Relaxed structures: Ag(001) on Al2O3(0001) (corundum structure)

The metal film is strained to fit the substrate, and the learned potential PET-MAD placed it. DFT then relaxed the substrate's upper half and the film's two nearest planes, with the rest of the film rigid.

The substrate's slab alone (40 Al and 60 O atoms), relaxed in r2SCAN+rVV10:
100
Lattice="0 8.2309 0 -11.8803 4.1154 0 0 0 26.5857" pbc="T T F"
Al -4.754 2.741 5.5
Al -0.002 2.741 5.5
Al -7.13 6.857 5.5
Al -2.378 6.857 5.5
Al -9.506 10.972 5.5
O -0.876 1.307 5.658
O -3.074 2.702 5.659
O -10.311 4.216 5.658
O -5.559 4.216 5.658
O -0.807 4.216 5.658
O -8.004 5.422 5.658
O -3.252 5.422 5.658
O -10.203 6.817 5.659
O -5.45 6.817 5.659
O -0.698 6.817 5.659
O -7.935 8.332 5.658
O -3.183 8.332 5.658
O -10.38 9.538 5.658
O -5.628 9.537 5.658
O -7.827 10.933 5.659
Al -7.13 4.114 6.536
Al -2.378 4.114 6.536
Al -9.506 8.229 6.536
Al -4.754 8.229 6.536
Al -0.002 8.229 6.536
Al -2.378 1.37 6.803
Al -9.506 5.486 6.803
Al -4.754 5.486 6.803
Al -0.002 5.486 6.803
Al -7.13 9.601 6.803
O -6.387 2.836 7.804
O -1.635 2.836 7.804
O -8.607 4.111 7.804
O -3.855 4.111 7.804
O -11.146 5.396 7.804
O -6.394 5.396 7.804
O -1.641 5.396 7.804
O -8.763 6.952 7.804
O -4.011 6.952 7.804
O -10.983 8.226 7.804
O -6.231 8.226 7.804
O -1.479 8.226 7.804
O -8.77 9.512 7.804
O -4.017 9.512 7.804
O -11.139 11.067 7.804
Al -4.752 2.744 8.661
Al 0 2.744 8.661
Al -7.128 6.859 8.661
Al -2.376 6.859 8.661
Al -9.504 10.975 8.661
Al 0 -0.001 9.115
Al -7.129 4.115 9.115
Al -2.377 4.115 9.115
Al -9.505 8.23 9.115
Al -4.753 8.23 9.115
O -0.735 1.46 9.988
O -3.274 2.749 9.988
O -10.249 4.021 9.988
O -5.497 4.021 9.988
O -0.745 4.021 9.988
O -7.863 5.575 9.988
O -3.111 5.575 9.988
O -10.402 6.864 9.988
O -5.65 6.864 9.988
O -0.898 6.864 9.988
O -7.873 8.136 9.988
O -3.121 8.136 9.988
O -10.239 9.69 9.988
O -5.487 9.69 9.988
O -8.026 10.98 9.988
Al -2.377 1.371 10.989
Al -9.505 5.486 10.989
Al -4.753 5.486 10.989
Al -0.001 5.486 10.989
Al -7.129 9.602 10.989
Al -4.753 2.743 11.26
Al -0.001 2.743 11.26
Al -7.129 6.858 11.26
Al -2.377 6.858 11.26
Al -9.505 10.973 11.26
O -3.878 1.434 12.133
O -6.324 2.639 12.133
O -1.572 2.639 12.133
O -8.81 4.155 12.133
O -4.058 4.155 12.133
O -11.006 5.549 12.133
O -6.254 5.549 12.133
O -1.502 5.549 12.133
O -8.7 6.754 12.133
O -3.948 6.754 12.133
O -11.186 8.27 12.133
O -6.434 8.27 12.133
O -1.682 8.27 12.133
O -8.63 9.665 12.133
O -11.076 10.87 12.133
Al -7.129 4.114 12.281
Al -2.377 4.114 12.281
Al -9.505 8.23 12.281
Al -4.753 8.23 12.281
Al -0.001 8.23 12.281

The strained film alone (48 Ag atoms), relaxed in r2SCAN+rVV10:
48
Lattice="0 8.2309 0 -11.8803 4.1154 0 0 0 26.5857" pbc="T T F"
Ag -3.191 2.147 14.54
Ag -9.131 4.205 14.54
Ag -5.171 4.205 14.54
Ag -1.211 4.205 14.54
Ag -11.111 6.263 14.54
Ag -7.151 6.263 14.54
Ag -3.191 6.263 14.54
Ag -9.131 8.32 14.54
Ag -5.171 8.32 14.54
Ag -1.211 8.32 14.54
Ag -11.111 10.378 14.54
Ag -7.151 10.378 14.54
Ag -5.171 2.148 16.578
Ag -1.211 2.148 16.578
Ag -11.111 4.205 16.578
Ag -7.151 4.205 16.578
Ag -3.191 4.205 16.578
Ag -9.131 6.263 16.578
Ag -5.171 6.263 16.578
Ag -1.211 6.263 16.578
Ag -11.111 8.321 16.578
Ag -7.151 8.321 16.578
Ag -3.191 8.321 16.578
Ag -9.131 10.379 16.578
Ag -3.189 2.15 18.648
Ag -9.129 4.207 18.648
Ag -5.169 4.207 18.648
Ag -1.209 4.207 18.648
Ag -11.109 6.265 18.648
Ag -7.149 6.265 18.648
Ag -3.189 6.265 18.648
Ag -9.129 8.323 18.648
Ag -5.169 8.323 18.648
Ag -1.209 8.323 18.648
Ag -11.109 10.38 18.648
Ag -7.149 10.38 18.648
Ag -5.169 2.15 20.686
Ag -1.209 2.15 20.686
Ag -11.109 4.207 20.686
Ag -7.149 4.207 20.686
Ag -3.189 4.207 20.686
Ag -9.129 6.265 20.686
Ag -5.169 6.265 20.686
Ag -1.209 6.265 20.686
Ag -11.109 8.323 20.686
Ag -7.149 8.323 20.686
Ag -3.189 8.323 20.686
Ag -9.129 10.38 20.686
